Relaxed structures from a DFT study of interstitial C near the interface of SiO2 on the polar faces of 4H-SiC

They can include metastable forms and reference structures, such as a clean host or a free molecule. Learned potentials proposed many of the starting structures, and made any amorphous part.

A periodic cell (C183H16O126Si240, charge -1, net moment 1 μB), relaxed in HSE06:
565
Lattice="10.6704 11.089 0 -11.524 11.089 0 -0.8096 0.6209 25.9901" pbc="T T T"
C 4.076 4.657 0.528
C 3.631 15.723 0.517
C 3.167 7.623 0.646
C 2.738 18.71 0.646
C -4.94 6.863 0.715
C 6.16 6.87 0.731
C -2.828 9.034 0.712
C 8.273 9.034 0.721
C -3.56 12.135 0.75
C -6.592 12.726 0.663
C 4.508 12.72 0.662
C 0.542 16.389 0.74
C 1.887 2.383 0.776
C -1.097 3.054 0.799
C 1.018 5.327 0.799
C -1.911 6.061 0.814
C 0.179 8.291 0.814
C -5.796 9.818 0.796
C 5.306 9.817 0.801
C -8.783 10.559 0.778
C 2.318 10.559 0.779
C -0.673 11.203 0.783
C 10.422 11.208 0.785
C 7.531 12.13 0.753
C 1.461 13.469 0.778
C -1.507 14.141 0.81
C -4.485 14.978 0.799
C 6.602 14.979 0.798
C -2.339 17.158 0.823
C -0.245 19.38 0.822
Si 2.762 5.851 1.223
Si -7.899 14.011 1.233
Si 3.202 13.985 1.245
Si 2.324 16.939 1.186
Si -6.221 8.086 1.343
Si 4.872 8.085 1.346
Si -4.066 10.327 1.285
Si 7.032 10.327 1.29
Si -5.787 16.22 1.303
Si 5.309 16.218 1.305
Si 0.609 3.605 1.366
Si -2.36 4.319 1.408
Si -0.204 6.572 1.438
Si -3.236 7.318 1.358
Si 1.893 8.81 1.355
Si -1.116 9.496 1.385
Si -7.066 11.05 1.373
Si 4.034 11.04 1.376
Si 1.033 11.748 1.395
Si -10.065 11.762 1.394
Si -4.931 13.267 1.361
Si 6.17 13.264 1.368
Si 0.181 14.667 1.402
Si -2.787 15.409 1.405
Si -3.672 18.414 1.365
Si 1.466 19.91 1.36
Si -1.544 20.595 1.391
Si -1.891 12.453 1.514
Si 9.202 12.462 1.511
Si -0.654 17.675 1.451
C 2.323 16.931 3.137
C 2.769 5.85 3.167
C -3.223 7.321 3.242
C -6.221 8.073 3.227
C 4.878 8.074 3.233
C 1.903 8.805 3.244
C -4.065 10.313 3.203
C 7.034 10.313 3.207
C -4.93 13.241 3.249
C -7.903 13.992 3.17
C 3.194 13.987 3.173
C -5.789 16.203 3.212
C 5.299 16.202 3.206
C -3.645 18.41 3.248
C 1.478 19.894 3.246
C 0.615 3.604 3.271
C -2.364 4.356 3.279
C -0.227 6.573 3.3
C -1.1 9.521 3.268
C -7.063 11.038 3.252
C 4.034 11.036 3.254
C -10.056 11.758 3.274
C 1.041 11.757 3.274
C -1.922 12.477 3.347
C 9.174 12.477 3.347
C 6.166 13.24 3.252
C 0.194 14.698 3.278
C -2.785 15.447 3.277
C -0.647 17.661 3.303
C -1.524 20.611 3.272
Si 2.339 4.129 3.823
Si 4.454 6.341 3.842
Si -4.506 8.572 3.839
Si 6.591 8.573 3.843
Si -6.217 14.481 3.848
Si 1.916 15.214 3.829
Si 4.021 17.431 3.829
Si 0.21 1.9 3.927
Si -0.65 4.843 3.894
Si -3.658 5.595 3.859
Si 1.497 7.068 3.855
Si -1.515 7.8 3.893
Si -7.491 9.31 3.871
Si 3.605 9.304 3.872
Si 0.617 10.023 3.885
Si -2.372 10.749 3.905
Si 8.726 10.753 3.906
Si -5.355 11.52 3.867
Si 5.743 11.518 3.87
Si -8.34 12.275 3.858
Si 2.758 12.267 3.863
Si -0.216 12.983 3.93
Si -3.227 13.723 3.897
Si 7.873 13.723 3.897
Si 4.883 14.477 3.85
Si -1.078 15.933 3.901
Si -4.086 16.685 3.862
Si 1.071 18.162 3.859
Si -1.942 18.895 3.896
Si 0.191 21.119 3.887
C 2.342 4.124 5.74
C 4.458 6.346 5.744
C -4.509 8.566 5.74
C 6.59 8.566 5.743
C 1.918 15.214 5.74
C 4.026 17.433 5.733
C 0.2 1.895 5.803
C -0.655 4.849 5.777
C -3.657 5.597 5.751
C 1.492 7.075 5.754
C -1.515 7.809 5.776
C -7.49 9.305 5.765
C 3.606 9.304 5.767
C 0.62 10.03 5.78
C -2.375 10.755 5.785
C 8.723 10.754 5.787
C -5.355 11.507 5.759
C 5.742 11.506 5.762
C -8.34 12.263 5.764
C 2.757 12.262 5.766
C -0.226 12.986 5.803
C -3.228 13.722 5.777
C 7.869 13.72 5.778
C -6.211 14.471 5.75
C 4.885 14.47 5.75
C -1.08 15.938 5.778
C -4.08 16.686 5.755
C 1.068 18.162 5.754
C -1.938 18.897 5.778
C 0.195 21.118 5.781
Si 0.64 3.628 6.38
Si -2.369 4.361 6.372
Si 2.763 5.844 6.381
Si -0.216 6.578 6.37
Si -3.233 7.328 6.362
Si -6.213 8.068 6.371
Si 4.886 8.068 6.375
Si 1.906 8.797 6.39
Si -1.088 9.531 6.4
Si -4.083 10.278 6.397
Si 7.015 10.277 6.399
Si -7.061 11.028 6.39
Si 4.036 11.025 6.393
Si -10.042 11.758 6.404
Si 1.055 11.756 6.405
Si -1.946 12.484 6.387
Si 9.153 12.483 6.387
Si -4.94 13.228 6.378
Si 6.159 13.226 6.38
Si -7.912 13.983 6.386
Si 3.187 13.981 6.39
Si 0.214 14.717 6.384
Si -2.796 15.45 6.376
Si -5.793 16.201 6.364
Si 5.303 16.201 6.362
Si 2.337 16.933 6.385
Si -0.642 17.668 6.374
Si -3.659 18.417 6.365
Si 1.481 19.888 6.391
Si -1.513 20.621 6.402
C -0.212 6.583 8.247
C -3.236 7.334 8.238
C -5.796 16.202 8.247
C 5.299 16.202 8.245
C -0.637 17.672 8.249
C -3.661 18.423 8.24
C 0.645 3.629 8.259
C -2.367 4.358 8.251
C 2.76 5.843 8.281
C -6.211 8.065 8.267
C 4.888 8.067 8.269
C -9.189 8.798 8.282
C 1.907 8.799 8.281
C -1.086 9.537 8.285
C -4.083 10.281 8.289
C 7.014 10.281 8.29
C -7.062 11.022 8.288
C 4.035 11.023 8.29
C -10.043 11.76 8.294
C 1.053 11.76 8.295
C -1.947 12.481 8.26
C 9.15 12.48 8.259
C -4.942 13.216 8.261
C 6.154 13.216 8.262
C -7.909 13.975 8.286
C 3.187 13.975 8.288
C 0.219 14.718 8.261
C -2.791 15.447 8.254
C 2.333 16.931 8.283
C -1.512 20.625 8.286
Si -1.056 3.106 8.846
Si -1.934 6.116 8.822
Si -1.482 14.195 8.849
Si -4.532 14.947 8.835
Si 6.565 14.948 8.834
Si -2.36 17.205 8.825
Si 1.053 5.347 8.907
Si -4.933 6.832 8.887
Si -7.908 7.567 8.916
Si 3.189 7.567 8.913
Si 0.199 8.301 8.899
Si -2.8 9.047 8.902
Si -5.788 9.785 8.921
Si 5.309 9.786 8.922
Si -8.764 10.524 8.915
Si 2.332 10.523 8.915
Si -11.76 11.268 8.907
Si -0.664 11.267 8.908
Si -3.649 12.008 8.915
Si 7.448 12.008 8.916
Si -6.641 12.741 8.938
Si 4.456 12.741 8.94
Si -9.613 13.491 8.921
Si 1.484 13.491 8.925
Si -7.489 15.698 8.914
Si 3.608 15.698 8.918
Si 0.627 16.436 8.912
Si -5.359 17.922 8.888
Si -0.228 19.391 8.901
Si -3.227 20.136 8.903
C -1.045 3.093 10.705
C -1.935 6.121 10.669
C -1.47 14.181 10.709
C -4.54 14.936 10.684
C 6.556 14.937 10.684
C -2.361 17.21 10.672
C 1.052 5.343 10.814
C -4.932 6.83 10.783
C -7.904 7.567 10.821
C 3.194 7.57 10.816
C 0.195 8.295 10.789
C -2.801 9.045 10.795
C -5.788 9.784 10.824
C 5.31 9.786 10.825
C -8.768 10.524 10.803
C 2.328 10.525 10.803
C -11.765 11.275 10.797
C -0.668 11.274 10.798
C -3.645 12.012 10.825
C 7.452 12.012 10.825
C -9.615 13.498 10.826
C 1.482 13.499 10.83
C -7.484 15.698 10.819
C 3.612 15.698 10.823
C 0.626 16.431 10.82
C -5.357 17.92 10.783
C -0.232 19.384 10.791
C -3.228 20.135 10.797
C -6.642 12.738 10.866
C 4.453 12.74 10.868
Si -2.365 4.354 11.086
Si -2.791 15.443 11.089
Si 0.603 3.621 11.447
Si -5.325 5.093 11.386
Si 2.766 5.845 11.442
Si -0.257 6.561 11.39
Si -3.215 7.299 11.383
Si -9.199 8.799 11.417
Si 1.897 8.8 11.414
Si -1.083 9.542 11.391
Si -4.077 10.28 11.436
Si 7.02 10.281 11.437
Si -10.051 11.765 11.403
Si 1.045 11.765 11.406
Si -4.918 13.253 11.448
Si 6.179 13.254 11.449
Si -5.752 16.182 11.383
Si -0.684 17.65 11.395
Si -3.642 18.388 11.384
Si -1.51 20.632 11.392
Si -1.51 1.426 11.45
Si -6.196 8.06 11.461
Si 4.901 8.062 11.459
Si -7.075 10.998 11.478
Si 4.022 10.999 11.479
Si -1.937 12.514 11.452
Si -7.921 13.99 11.492
Si 3.174 13.991 11.499
Si 0.177 14.71 11.456
Si 2.338 16.932 11.452
C -2.358 4.337 12.809
C -2.784 15.426 12.812
C -5.279 5.081 13.265
C 2.786 5.861 13.34
C -0.285 6.53 13.289
C -3.196 7.267 13.276
C -9.219 8.796 13.291
C 1.878 8.796 13.287
C -1.081 9.556 13.26
C -4.077 10.278 13.323
C 7.019 10.28 13.325
C -10.048 11.766 13.259
C 1.048 11.766 13.262
C -5.706 16.17 13.261
C -0.712 17.619 13.295
C -3.623 18.357 13.279
C -1.508 20.646 13.26
C -1.514 1.452 13.425
C 0.563 3.624 13.395
C -6.179 8.054 13.402
C 4.919 8.057 13.4
C -7.077 10.98 13.401
C 4.018 10.98 13.4
C -1.942 12.54 13.428
C -4.903 13.267 13.38
C 6.194 13.267 13.38
C 0.136 14.714 13.408
C 2.357 16.947 13.356
C -7.94 14.009 13.451
C 3.155 14.011 13.461
Si -0.902 4.791 13.835
Si -3.458 5.435 13.785
Si -1.501 7.812 13.838
Si -1.331 15.88 13.841
Si -3.886 16.524 13.786
Si -1.929 18.903 13.841
Si -2.741 2.881 13.868
Si -6.542 6.297 13.918
Si 4.555 6.299 13.91
Si 1.422 7.069 13.882
Si -10.48 10.046 13.878
Si 0.617 10.044 13.878
Si -2.369 10.772 13.925
Si 8.729 10.774 13.924
Si -3.169 13.969 13.87
Si 0.994 18.16 13.891
Si 0.225 1.874 13.984
Si 2.249 4.197 14.012
Si -4.433 8.524 13.953
Si 6.663 8.526 13.954
Si -7.542 9.215 14.032
Si 3.554 9.215 14.03
Si -5.354 11.517 13.961
Si 5.741 11.518 13.962
Si -8.364 12.236 13.956
Si 2.732 12.235 13.96
Si -0.203 12.96 13.991
Si -6.177 14.505 13.955
Si 4.922 14.504 13.957
Si 1.818 15.286 14.039
C -2.375 4.405 15.125
C -2.806 15.495 15.128
H 1.262 7.14 15.329
H 0.834 18.231 15.338
O -6.304 6.162 15.546
O 4.79 6.167 15.537
O -1.559 7.939 15.468
O -10.43 10.216 15.521
O 0.667 10.211 15.523
O -1.985 19.032 15.47
O 0.426 1.66 15.644
O 1.998 4.493 15.617
O -4.107 8.556 15.582
O 6.992 8.56 15.584
O -7.771 8.938 15.65
O 3.323 8.944 15.647
O -2.363 10.505 15.555
O 8.734 10.51 15.554
O -5.454 11.525 15.577
O 5.63 11.532 15.578
O -8.576 12.117 15.585
O 2.52 12.114 15.589
O -6.02 14.724 15.584
O 5.084 14.719 15.587
O -0.003 12.742 15.65
O 1.559 15.577 15.654
Si -2.612 8.995 16.119
Si -3.038 20.09 16.12
H -2.39 4.445 16.21
Si -10 11.634 16.213
Si 1.098 11.628 16.216
H -2.824 15.535 16.212
Si -6.35 16.011 16.51
Si 4.755 16.003 16.514
H -0.716 1.768 17.074
Si 2.383 5.141 17.054
O 2.429 6.756 17.068
Si 3.067 8.248 17.106
Si -8.03 8.251 17.112
Si -5.305 11.836 17.141
Si 5.778 11.835 17.142
H -1.132 12.85 17.089
Si 1.969 16.227 17.089
O 2.014 17.841 17.084
O -4.073 12.859 17.319
O 7.001 12.865 17.328
O -7.662 15.676 17.387
O 3.447 15.66 17.395
O -4.833 5.278 17.649
O -5.267 16.375 17.644
O -2.356 8.932 17.685
O 4.44 12.543 17.737
O -6.639 12.55 17.726
O -2.777 20.03 17.686
O -6.582 8.203 17.812
O 4.522 8.186 17.791
O -9.884 11.489 17.812
O 1.214 11.486 17.816
O -1.106 1.525 17.922
O -5.035 10.406 17.863
O 6.053 10.403 17.856
O -1.511 12.634 17.95
O -9.037 9.095 18.055
O 2.072 9.097 18.059
O 1.448 4.559 18.225
O 1.077 15.685 18.323
Si -2.922 13.244 18.384
Si 8.168 13.241 18.38
O -2.392 3.773 18.494
O -2.815 14.866 18.501
Si 5.565 9.068 18.637
O -2.162 6.473 18.712
Si -5.529 9.079 18.652
O -2.591 17.562 18.696
Si -2.72 7.98 18.934
Si -9.63 10.32 18.934
Si 1.467 10.315 18.939
Si -3.142 19.07 18.928
O -4.332 8.07 19.041
O -4.752 19.164 19.038
Si -6.995 13.316 19.113
Si 4.113 13.303 19.134
Si -5.221 5.03 19.244
O -8.555 13.699 19.206
Si -5.665 16.133 19.24
O 2.554 13.698 19.268
O -6.062 14.581 19.387
O 5.046 14.568 19.398
Si -2.401 5.059 19.483
Si -2.842 16.158 19.478
Si 1.846 3.711 19.564
Si 1.453 14.805 19.646
H -6.269 5.928 19.72
O 0.06 10.018 19.661
H -6.707 17.035 19.715
O -0.364 21.107 19.659
O 7.744 12.545 19.777
O -3.358 12.555 19.781
O -6.227 9.579 20.006
O 4.853 9.557 19.985
O 0.505 2.97 20.083
O -3.879 5.212 20.127
O -4.317 16.311 20.121
O -8.59 10.655 20.151
O 2.505 10.659 20.155
O 0.096 14.104 20.18
O -2.066 8.6 20.254
O -6.592 12.272 20.268
O 4.522 12.252 20.279
O -2.47 19.662 20.255
O -1.306 4.823 20.63
O -1.75 15.94 20.64
O 2.381 4.713 20.722
Si -7.047 10.788 20.673
Si 4.052 10.765 20.67
Si -1.017 9.682 20.822
Si -1.438 20.765 20.816
O 2.007 15.747 20.871
Si -0.474 3.566 21.241
O -1.862 10.977 21.305
O 9.227 10.952 21.305
Si 8.253 12.249 21.278
Si -2.856 12.256 21.281
Si -0.945 14.69 21.287
O -1.517 2.434 21.714
O -1.981 13.549 21.732
O 0.99 6.682 21.754
O 0.629 17.782 21.765
Si 1.701 5.263 22.114
O -0.266 9.003 22.076
O -0.669 20.09 22.072
O -6.593 10.728 22.227
O 4.525 10.685 22.215
O -4.181 12.045 22.207
O 6.926 12.033 22.205
Si 1.231 16.332 22.176
O 0.51 4.149 22.385
O -0.013 15.305 22.48
Si 0.151 7.608 22.771
Si -0.233 18.714 22.77
O 2.904 5.606 23.134
Si 5.628 11.532 23.066
Si -5.483 11.57 23.077
O -1.202 6.801 23.199
O -1.551 17.868 23.225
O 2.112 16.578 23.509
O -6.292 12.72 23.844
O 4.794 12.661 23.834
O 1.123 7.95 24.031
O -2.392 4.437 24.085
O -2.69 15.549 24.135
O 0.714 18.988 24.058
O 3.688 14.786 24.248
O -1.366 2.033 24.339
O -6.022 5.995 24.327
O -7.174 8.175 24.293
O 3.925 8.151 24.303
O -4.444 8.275 24.294
O -4.943 10.682 24.303
O 6.164 10.655 24.297
O -1.754 13.128 24.343
O -7.536 14.798 24.267
O -4.855 19.338 24.317
O -8.741 10.097 24.354
O 2.395 10.109 24.368
O -2.399 10.397 24.357
O 0.002 11.245 24.36
O -11.11 11.252 24.36
O -8.888 12.635 24.379
O 2.204 12.663 24.388
O -6.414 17.053 24.394
O -2.819 21.469 24.368
Si -1.567 5.839 24.461
Si -1.933 16.964 24.501
Si 3.62 5.225 24.554
Si 3.254 16.262 24.62
O 1.066 5.28 24.659
Si -5.782 7.517 24.84
Si -8.668 8.55 24.788
Si 2.426 8.544 24.78
Si -3.797 9.695 24.848
Si -7.466 13.308 24.77
Si 3.655 13.288 24.767
Si 5.317 7.496 24.855
Si 7.307 9.676 24.857
Si -9.609 11.311 24.927
Si 1.505 11.312 24.927
Si -1.462 11.633 24.912
Si 9.621 11.639 24.914
Si -2.334 3.129 25.06
Si -2.72 14.21 25.078
C 0.027 5.588 25.345
O -0.525 16.752 25.319
O -2.615 6.719 25.369
O -4.064 13.226 25.365
O 6.999 13.223 25.368
O -2.964 17.856 25.381
H 1.007 3.022 25.671
H -0.648 8.863 25.71
H -6.635 10.45 25.694
H 4.465 10.445 25.699
H 0.568 14.098 25.675
H -5.277 15.597 25.695
H 5.829 15.588 25.694
H -1.075 19.958 25.718
